Relaxed surfaces of Ta7N9 (C2/m)

Miller indices refer to the conventional cell with roughly a = 9.7 Å, b = 4.2 Å, c = 9.2 Å, beta = 108.4°. A slab's termination, or an adsorbate's site, needn't be the most stable one. Unless it was free, the lattice is the bulk crystal's, which may come from another functional.

A (010) slab (36 N and 28 Ta atoms), relaxed in RPBE:
64
Lattice="9.2222 0 0 -3.0879 9.2447 0 0 0 21.3642" pbc="T T F"
N 1.57 1.509 7.234
N 4.564 7.736 7.234
N 4.586 1.47 7.33
N 7.776 1.555 7.339
N -1.642 7.69 7.339
N 1.549 7.775 7.33
N 1.619 4.546 7.426
N -1.544 4.622 7.444
N 4.515 4.698 7.426
Ta 0 0 7.642
Ta 6.195 0.132 7.581
Ta 3.138 2.964 7.565
Ta -0.118 3.199 7.558
Ta 6.252 6.046 7.558
Ta 2.996 6.281 7.565
Ta -0.061 9.113 7.581
Ta 4.642 1.632 9.538
Ta 1.492 7.612 9.538
N 0 0 9.552
N 3.127 0.031 9.632
Ta 7.6 1.562 9.586
N -0.002 3.03 9.591
N 3.03 3.144 9.579
N 6.174 3.084 9.637
Ta -1.544 4.622 9.637
Ta 4.733 4.553 9.579
Ta 1.401 4.691 9.579
N 3.104 6.1 9.579
N -0.04 6.161 9.637
N 6.137 6.214 9.591
Ta -1.465 7.683 9.586
N 3.007 9.214 9.632
Ta 0 0 11.727
N 1.504 1.538 11.727
N 4.551 4.591 11.732
N 1.583 4.653 11.732
N 4.63 7.706 11.727
Ta 2.945 0.069 11.785
N 4.648 1.478 11.785
N 7.68 1.592 11.773
Ta 3.036 2.99 11.827
Ta 0.079 3.06 11.778
N -1.544 4.622 11.813
Ta 6.056 6.184 11.778
Ta 3.098 6.255 11.827
N -1.546 7.653 11.773
N 1.486 7.767 11.785
Ta 3.189 9.176 11.785
Ta -1.544 4.622 13.723
Ta 7.796 1.423 13.806
Ta 4.54 1.659 13.799
Ta 1.483 4.491 13.783
Ta 4.651 4.754 13.783
Ta 1.594 7.586 13.799
Ta -1.662 7.821 13.806
N 0 0 13.92
N 6.059 0.076 13.938
N 0.075 9.169 13.938
N -0.098 3.067 14.025
N 3.093 3.152 14.034
N 3.042 6.092 14.034
N 6.232 6.177 14.025
N 6.108 3.113 14.13
N 0.026 6.131 14.13

A (010) slab with H added as an adsorbate (1 H, 36 N and 28 Ta atoms), relaxed in RPBE with the first 32 atoms held:
65
Lattice="9.2222 0 0 -3.0879 9.2447 0 0 0 21.3642" pbc="T T F"
N 1.57 1.509 5.984
N 4.564 7.736 5.984
N 4.586 1.47 6.08
N 7.776 1.555 6.089
N -1.642 7.69 6.089
N 1.549 7.775 6.08
N 1.619 4.546 6.176
N -1.544 4.622 6.194
N 4.515 4.698 6.176
Ta 6.195 0.132 6.331
Ta 3.138 2.964 6.315
Ta -0.118 3.199 6.308
Ta 6.252 6.046 6.308
Ta 2.996 6.281 6.315
Ta -0.061 9.113 6.331
Ta 0 0 6.392
N 0 0 8.302
Ta 4.642 1.632 8.288
Ta 7.6 1.562 8.336
N -0.002 3.03 8.341
N 3.03 3.144 8.329
Ta 4.733 4.553 8.329
Ta 1.401 4.691 8.329
N 3.104 6.1 8.329
N 6.137 6.214 8.341
Ta 1.492 7.612 8.288
Ta -1.465 7.683 8.336
N 3.127 0.031 8.382
N 6.174 3.084 8.387
Ta -1.544 4.622 8.387
N -0.04 6.161 8.387
N 3.007 9.214 8.382
Ta 0 0.001 10.455
Ta 2.948 0.081 10.525
N 1.483 1.525 10.483
N 4.65 1.474 10.52
N 7.674 1.603 10.532
Ta 0.085 3.061 10.506
N 4.549 4.58 10.49
N 7.673 4.619 10.549
N 1.581 4.669 10.488
Ta 6.044 6.186 10.518
N -1.538 7.644 10.535
N 4.66 7.726 10.506
N 1.487 7.77 10.518
Ta 3.192 9.158 10.547
Ta 3.024 2.977 10.568
Ta 3.107 6.269 10.581
Ta 4.473 1.608 12.536
Ta 1.438 4.509 12.531
Ta 7.673 4.615 12.453
Ta 4.688 4.739 12.535
Ta 1.675 7.662 12.54
Ta 7.621 1.597 12.554
Ta -1.524 7.606 12.556
N 0.088 0.073 12.719
N 6.068 0.056 12.719
N 0.077 9.179 12.697
N -0.077 3.047 12.76
N 3.079 3.172 12.756
N 3.033 6.067 12.767
N 6.19 6.199 12.768
N 6.102 3.083 12.871
N 0.011 6.145 12.876
H 0.8 0.779 12.964

A (010) slab with H added as an adsorbate (1 H, 36 N and 28 Ta atoms), relaxed in RPBE with the first 32 atoms held:
65
Lattice="9.2222 0 0 -3.0879 9.2447 0 0 0 21.3642" pbc="T T F"
N 1.57 1.509 5.984
N 4.564 7.736 5.984
N 4.586 1.47 6.08
N 7.776 1.555 6.089
N -1.642 7.69 6.089
N 1.549 7.775 6.08
N 1.619 4.546 6.176
N -1.544 4.622 6.194
N 4.515 4.698 6.176
Ta 6.195 0.132 6.331
Ta 3.138 2.964 6.315
Ta -0.118 3.199 6.308
Ta 6.252 6.046 6.308
Ta 2.996 6.281 6.315
Ta -0.061 9.113 6.331
Ta 0 0 6.392
N 0 0 8.302
Ta 4.642 1.632 8.288
Ta 7.6 1.562 8.336
N -0.002 3.03 8.341
N 3.03 3.144 8.329
Ta 4.733 4.553 8.329
Ta 1.401 4.691 8.329
N 3.104 6.1 8.329
N 6.137 6.214 8.341
Ta 1.492 7.612 8.288
Ta -1.465 7.683 8.336
N 3.127 0.031 8.382
N 6.174 3.084 8.387
Ta -1.544 4.622 8.387
N -0.04 6.161 8.387
N 3.007 9.214 8.382
Ta 2.896 0.022 10.521
Ta 9.199 0.007 10.462
N 4.615 1.437 10.537
N 1.525 1.54 10.48
N 7.66 1.629 10.525
Ta 0.092 3.055 10.526
N 1.584 4.642 10.473
N 4.627 4.618 10.497
Ta 6.123 6.234 10.505
N -1.556 7.668 10.545
N 4.619 7.695 10.481
N 1.506 7.763 10.531
Ta 3.207 9.18 10.536
Ta 3.091 3.03 10.565
N -1.512 4.651 10.571
Ta 3.087 6.219 10.576
Ta 4.536 1.638 12.547
Ta 1.55 4.481 12.529
Ta -1.44 4.705 12.485
Ta 4.625 4.695 12.532
Ta 1.593 7.543 12.548
Ta 7.712 1.494 12.55
N 6.048 0.077 12.675
N 9.154 0.064 12.703
N -0.105 3.084 12.735
N 6.246 6.142 12.682
N 0.063 9.14 12.65
N 3.11 3.107 12.814
N 3.079 6.083 12.787
Ta -1.764 7.965 12.769
N 6.118 3.083 12.885
N 0.086 6.073 12.858
H -1.599 7.842 14.574
